Relaxed surfaces of Ni2V2O7 (C2/m)

Miller indices refer to the conventional cell with roughly a = 6.5 Å, b = 8.3 Å, c = 4.9 Å, beta = 103.5°. A slab's termination, or an adsorbate's site, needn't be the most stable one. Unless it was free, the lattice is the bulk crystal's, which may come from another functional.

A (31-1) slab (24 Ni, 84 O and 24 V atoms), relaxed in r2SCAN+rVV10:
132
Lattice="6.7827 0 0 2.4594 19.1234 0 0 0 25.0604" pbc="T T F"
O 4.724 0.383 7.326
O 6.286 5.461 7.343
O 2.562 9.945 7.326
O 4.125 15.023 7.343
O 1.62 1.515 7.415
O 3.294 4.947 7.45
O 4.403 7.855 7.418
O 6.241 11.076 7.416
O 7.915 14.508 7.449
O 2.241 17.416 7.419
O 1.445 7.301 7.485
O 6.066 16.863 7.485
Ni 6.24 7.392 7.557
Ni 4.079 16.954 7.557
V 2.824 8.381 7.703
V 7.445 17.943 7.703
V 4.843 4.619 8.001
Ni 1.416 5.211 8.031
V 2.682 14.18 8.001
Ni 6.037 14.772 8.031
O 5.085 3.017 8.306
O 2.923 12.579 8.307
V 1.475 1.896 8.947
V 6.095 11.457 8.947
O 1.185 3.607 9.136
O 5.806 13.168 9.136
Ni 4.816 1.327 9.187
Ni 2.654 10.889 9.187
O 6.385 8.063 9.414
O 4.223 17.625 9.414
O 2.699 8.562 9.544
O 7.32 18.124 9.544
O 4.889 5.423 9.569
O 2.727 14.985 9.569
O 6.848 0.908 9.667
O 4.686 10.47 9.667
O 2.95 1.436 9.782
O 7.571 10.997 9.782
O 1.389 5.979 9.924
O 6.011 15.54 9.924
V 1.17 7.646 10.047
V 5.791 17.207 10.047
Ni 4.623 8.489 10.26
Ni 2.462 18.05 10.259
Ni 1.177 4.404 11.144
Ni 5.798 13.966 11.145
O 5.029 1.938 11.157
V 4.56 5.321 11.248
O 2.867 11.499 11.157
V 2.398 14.883 11.248
O 3.221 4.219 11.391
O 7.842 13.781 11.391
O 4.17 6.985 11.465
O 8.791 16.547 11.465
V 6.588 1.421 11.599
O 1.159 2.489 11.611
O 1.162 7.989 11.64
V 4.426 10.982 11.599
O 5.78 12.051 11.611
O 5.783 17.55 11.64
Ni 3.129 2.155 11.706
Ni 7.75 11.716 11.706
O 6.034 4.785 11.912
O 3.872 14.346 11.912
O 4.622 9.349 12.06
O 2.461 18.911 12.06
O 2.816 0.519 13.001
O 7.436 10.081 13.001
O 1.404 5.084 13.149
O 6.025 14.646 13.149
O 6.276 1.88 13.421
O 6.279 7.379 13.45
Ni 4.309 7.714 13.355
O 4.114 11.442 13.421
O 4.118 16.941 13.45
Ni 8.93 17.276 13.354
V 7.632 8.448 13.462
V 5.471 18.01 13.462
O 3.268 2.884 13.595
O 7.888 12.446 13.595
O 4.217 5.649 13.67
O 2.055 15.211 13.67
V 2.878 4.548 13.812
V 7.499 14.109 13.812
Ni 6.26 5.464 13.916
O 2.409 7.931 13.903
Ni 4.099 15.026 13.916
O 7.03 17.493 13.903
Ni 2.814 1.38 14.801
Ni 7.435 10.942 14.801
V 6.268 2.223 15.013
V 4.106 11.785 15.013
O 6.048 3.89 15.136
O 3.886 13.452 15.136
O 4.487 8.433 15.279
O 2.326 17.995 15.279
O 7.372 8.961 15.394
O 5.211 18.522 15.394
O 4.739 1.307 15.517
O 2.548 4.446 15.491
O 2.577 10.869 15.517
O 7.17 14.007 15.491
O 1.053 1.806 15.646
O 5.674 11.367 15.646
O 6.253 6.262 15.924
Ni 2.622 8.541 15.873
O 4.092 15.824 15.924
Ni 7.243 18.103 15.873
V 5.963 7.973 16.114
V 3.802 17.535 16.114
O 2.353 6.852 16.754
O 6.974 16.414 16.753
Ni 6.021 4.658 17.029
Ni 3.86 14.22 17.029
V 2.594 5.25 17.06
V 7.215 14.812 17.06
V 4.614 1.487 17.357
V 2.452 11.049 17.357
Ni 1.198 2.477 17.504
Ni 5.819 12.038 17.504
O 3.035 2.014 17.642
O 5.992 2.567 17.576
O 4.144 4.922 17.611
O 5.817 8.354 17.645
O 7.656 11.576 17.642
O 3.831 12.129 17.576
O 1.982 14.484 17.611
O 3.656 17.916 17.645
O 1.152 4.407 17.718
O 2.713 9.486 17.734
O 5.772 13.969 17.718
O 7.335 19.047 17.734
